Relaxed surfaces of Ag2CdSiTe4 (I-42m)

Miller indices refer to the conventional cell with roughly a = 6.4 Å, c = 12.8 Å. A slab's termination, or an adsorbate's site, needn't be the most stable one. Unless it was free, the lattice is the bulk crystal's, which may come from another functional.

A (102) slab (16 Ag, 8 Cd, 8 Si and 32 Te atoms), relaxed in r2SCAN+rVV10 with the first 20 atoms held:
64
Lattice="6.1889 0 0 0 17.595 0 0 0 30.0637" pbc="T T F"
Te 4.504 13.13 11.794
Te 4.779 0.007 11.867
Te 1.685 11.147 13.798
Si 0 0.09 13.932
Ag 0 4.489 13.932
Cd 0 8.887 13.932
Ag 0 13.286 13.932
Te 1.41 15.619 13.871
Te 1.41 2.156 13.994
Te 1.685 6.628 14.067
Te 4.779 0.172 15.997
Ag 3.094 2.312 16.131
Te 4.504 4.645 16.07
Si 3.094 6.711 16.131
Ag 3.094 11.109 16.131
Cd 3.094 15.508 16.131
Te 4.504 8.776 16.193
Te 4.779 13.249 16.266
Te 1.685 6.793 18.196
Te 1.41 11.266 18.269
Te 4.723 8.935 6.49
Te 4.472 17.534 6.804
Te 4.762 13.527 7.185
Te 4.987 4.481 7.286
Cd 3.519 6.884 7.81
Ag 3.583 2.248 7.948
Ag 3.793 11.042 7.859
Si 3.618 15.559 7.939
Ag 5.718 8.923 9.008
Ag 5.723 0.171 9.238
Te 1.605 15.692 9.357
Te 1.34 2.318 9.456
Si 0.033 4.502 9.453
Te 1.295 6.697 9.559
Te 1.69 10.854 9.591
Cd 0.122 13.165 9.588
Te 4.77 4.578 11.55
Te 4.606 9.022 11.575
Cd 3.085 2.299 11.701
Ag 3.064 6.752 11.661
Si 3.082 11.026 11.695
Ag 3.051 15.441 11.689
Ag 6.159 0.048 18.402
Cd 6.179 4.502 18.363
Ag 6.145 8.954 18.375
Si 6.177 13.37 18.369
Te 1.675 2.223 18.514
Te 1.511 15.374 18.489
Te 4.389 0.104 20.504
Cd 3.216 11.231 20.476
Te 4.784 13.541 20.472
Si 3.128 2.298 20.611
Te 4.435 4.483 20.607
Te 4.7 8.703 20.707
Ag 2.629 6.629 20.825
Ag 2.623 15.473 21.056
Ag 0.489 4.552 22.116
Si 0.524 8.836 22.125
Ag 0.698 13.353 22.205
Cd 0.424 17.511 22.253
Te 1.892 2.32 22.778
Te 1.668 10.869 22.879
Te 1.377 6.861 23.26
Te 1.628 15.461 23.573
